Relaxed structures from a DFT study of these cases:
- a single Ir adatom on Co(0001)
- a 2-atom Ir cluster on Co(0001)
- a 3-atom Ir cluster on Co(0001)
- a 4-atom Ir cluster on Co(0001)
- a 5-atom Ir cluster on Co(0001)
- a 6-atom Ir cluster on Co(0001)

They can include metastable forms and reference structures, such as a clean host or a free molecule. Learned potentials proposed many of the starting structures, and made any amorphous part.

A slab (Co64Ir6, net moment 121.5 μB), relaxed in r2SCAN+rVV10 with the first 32 atoms held:
70
Lattice="9.8556 0 0 4.9278 8.5352 0 0 0 24.5" pbc="T T F"
Co 0 0 2
Co 2.464 0 2
Co 4.928 0 2
Co 7.392 0 2
Co 1.232 2.134 2
Co 3.695 2.134 2
Co 6.16 2.134 2
Co 8.623 2.134 2
Co 2.464 4.268 2
Co 4.928 4.268 2
Co 7.392 4.268 2
Co 9.855 4.268 2
Co 3.695 6.402 2
Co 6.16 6.402 2
Co 8.623 6.402 2
Co 11.087 6.402 2
Co 2.464 1.422 4.003
Co 4.928 1.422 4.003
Co 7.392 1.422 4.003
Co 9.855 1.422 4.003
Co 3.695 3.556 4.003
Co 6.16 3.556 4.003
Co 8.623 3.556 4.003
Co 11.087 3.556 4.003
Co 4.928 5.691 4.003
Co 7.392 5.691 4.003
Co 9.855 5.691 4.003
Co 12.32 5.691 4.003
Co 6.16 7.824 4.003
Co 8.623 7.824 4.003
Co 11.087 7.824 4.003
Co 13.552 7.824 4.003
Co 11.088 2.147 6.043
Co 7.403 8.529 6.044
Co 14.773 8.529 6.043
Co 3.708 2.141 6.065
Co 6.16 2.13 6.054
Co 8.612 2.141 6.065
Co 4.925 4.27 6.054
Co 7.395 4.27 6.054
Co 9.861 4.272 6.06
Co 12.314 4.272 6.06
Co 6.16 6.388 6.065
Co 8.63 6.405 6.06
Co 11.088 6.402 6.071
Co 13.545 6.405 6.06
Co 9.856 8.528 6.06
Co 12.319 8.528 6.06
Co 2.421 1.398 7.994
Co 4.915 1.351 8.043
Co 7.405 1.351 8.043
Co 9.898 1.398 7.994
Co 11.088 3.541 8.019
Co 3.627 3.581 8.043
Co 6.16 3.556 7.989
Co 8.693 3.581 8.043
Co 4.872 5.737 8.043
Co 7.447 5.737 8.043
Co 9.865 5.696 7.993
Co 12.31 5.696 7.993
Co 8.61 7.832 8.02
Co 11.088 7.813 7.993
Co 13.565 7.832 8.019
Co 6.16 7.873 7.994
Ir 3.589 2.072 9.982
Ir 6.16 2.069 10.041
Ir 8.731 2.072 9.982
Ir 4.871 4.301 10.041
Ir 7.448 4.3 10.041
Ir 6.16 6.525 9.982

A slab (Co64Ir6, net moment 122.1 μB), relaxed in r2SCAN+rVV10 with the first 32 atoms held:
70
Lattice="9.8556 0 0 4.9278 8.5352 0 0 0 24.5" pbc="T T F"
Co 0 0 2
Co 2.464 0 2
Co 4.928 0 2
Co 7.392 0 2
Co 1.232 2.134 2
Co 3.695 2.134 2
Co 6.16 2.134 2
Co 8.623 2.134 2
Co 2.464 4.268 2
Co 4.928 4.268 2
Co 7.392 4.268 2
Co 9.855 4.268 2
Co 3.695 6.402 2
Co 6.16 6.402 2
Co 8.623 6.402 2
Co 11.087 6.402 2
Co 2.464 1.422 4.003
Co 4.928 1.422 4.003
Co 7.392 1.422 4.003
Co 9.855 1.422 4.003
Co 3.695 3.556 4.003
Co 6.16 3.556 4.003
Co 8.623 3.556 4.003
Co 11.087 3.556 4.003
Co 4.928 5.691 4.003
Co 7.392 5.691 4.003
Co 9.855 5.691 4.003
Co 12.32 5.691 4.003
Co 6.16 7.824 4.003
Co 8.623 7.824 4.003
Co 11.087 7.824 4.003
Co 13.552 7.824 4.003
Co 4.881 0.019 6.039
Co 7.423 0.024 6.024
Co 9.851 4.229 6.023
Co 4.942 4.259 6.008
Co 8.584 6.433 6.04
Co 11.094 6.398 5.985
Co 2.457 0.004 6.139
Co 1.245 2.115 6.059
Co 3.687 2.135 6.09
Co 6.159 2.121 6.093
Co 8.63 2.13 6.081
Co 7.402 4.275 6.094
Co 12.323 4.276 6.082
Co 6.155 6.409 6.089
Co 13.546 6.395 6.08
Co 4.952 8.534 6.059
Co 9.792 5.68 7.844
Co 11.062 7.884 7.844
Co 9.851 1.426 8.007
Co 11.065 3.51 8.014
Co 3.754 3.566 8.008
Co 6.164 3.555 7.998
Co 4.95 5.634 8.004
Co 13.582 7.869 8.012
Co 2.461 1.447 8.072
Co 4.926 1.427 8.089
Co 7.397 1.474 8.103
Co 8.582 3.527 8.101
Co 7.388 5.69 8.093
Co 12.26 5.726 8.07
Co 6.137 7.815 8.073
Co 8.59 7.844 8.171
Ir 10.2 6.911 9.859
Ir 2.532 4.13 10.007
Ir 9.88 4.44 9.981
Ir 3.863 6.413 10.005
Ir 12.182 8.422 9.979
Ir 11.79 6.01 11.544
